Relaxed structures: Fm-3m Al(111) on P63mc CdSe(11-20)

15 cells of Al(111) on 2 of CdSe(11-20), with [13-4] along [1-101]; the film is strained by +2.6% and +0.2% in the plane and −0.9% along its normal. The learned potential PET-MAD placed the film on the substrate, for up to three pairs of terminations. DFT then relaxed up to 6 Å on each side of the interface, with the rest of the substrate held and the rest of the film rigid, and the same atoms of each slab alone.

The strained slab of Fm-3m Al(111) alone (Al90), relaxed in r2SCAN+rVV10:
90
Lattice="7.0487 7.4971 0 -7.0487 7.4971 0 0 0 25.6" pbc="T T F"
Al -0.738 2.863 7.109
Al 2.081 2.863 7.109
Al -4.967 5.362 7.109
Al -2.148 5.362 7.109
Al 0.672 5.362 7.109
Al 3.491 5.362 7.109
Al -6.377 7.861 7.109
Al -3.558 7.861 7.109
Al -0.738 7.861 7.109
Al 2.081 7.861 7.109
Al 4.901 7.861 7.109
Al -2.148 10.36 7.109
Al 0.672 10.36 7.109
Al 3.491 10.36 7.109
Al -0.738 12.859 7.109
Al -0.738 1.212 9.413
Al -2.148 3.711 9.413
Al 0.671 3.711 9.413
Al -3.558 6.21 9.413
Al -0.738 6.21 9.413
Al 2.081 6.21 9.413
Al 4.901 6.21 9.413
Al -4.968 8.709 9.413
Al -2.148 8.709 9.413
Al 0.671 8.709 9.413
Al 3.491 8.709 9.413
Al -3.558 11.208 9.413
Al -0.738 11.208 9.413
Al 2.081 11.208 9.413
Al 0.671 13.707 9.413
Al 0.672 2.071 11.661
Al -3.557 4.57 11.661
Al -0.738 4.57 11.661
Al 2.082 4.57 11.661
Al -4.967 7.069 11.661
Al -2.148 7.069 11.661
Al 0.672 7.069 11.661
Al 3.491 7.069 11.661
Al 6.311 7.069 11.661
Al -3.557 9.568 11.661
Al -0.738 9.568 11.661
Al 2.082 9.568 11.661
Al 4.901 9.568 11.661
Al -2.148 12.067 11.661
Al 0.672 12.067 11.661
Al -0.738 2.904 13.937
Al 2.082 2.904 13.937
Al -4.967 5.403 13.937
Al -2.148 5.403 13.937
Al 0.672 5.403 13.937
Al 3.491 5.403 13.937
Al -6.377 7.902 13.937
Al -3.557 7.902 13.937
Al -0.738 7.902 13.937
Al 2.082 7.902 13.937
Al 4.901 7.902 13.937
Al -2.148 10.401 13.937
Al 0.672 10.401 13.937
Al 3.491 10.401 13.937
Al -0.738 12.9 13.937
Al -0.735 1.252 16.208
Al -2.145 3.751 16.208
Al 0.675 3.751 16.208
Al 3.494 3.751 16.208
Al -3.554 6.25 16.208
Al -0.735 6.25 16.208
Al 2.085 6.251 16.208
Al 4.904 6.251 16.208
Al -4.964 8.749 16.208
Al -2.145 8.749 16.208
Al 0.675 8.749 16.208
Al 3.494 8.749 16.208
Al -0.735 11.249 16.208
Al 2.085 11.249 16.208
Al 0.675 13.748 16.208
Al 0.674 2.097 18.508
Al -3.555 4.596 18.508
Al -0.736 4.596 18.508
Al 2.084 4.596 18.508
Al -4.965 7.095 18.508
Al -2.145 7.095 18.508
Al 0.674 7.095 18.508
Al 3.494 7.095 18.508
Al 6.313 7.095 18.508
Al -3.555 9.594 18.508
Al -0.736 9.594 18.508
Al 2.084 9.594 18.508
Al 4.903 9.594 18.508
Al -2.145 12.093 18.508
Al 0.674 12.093 18.508
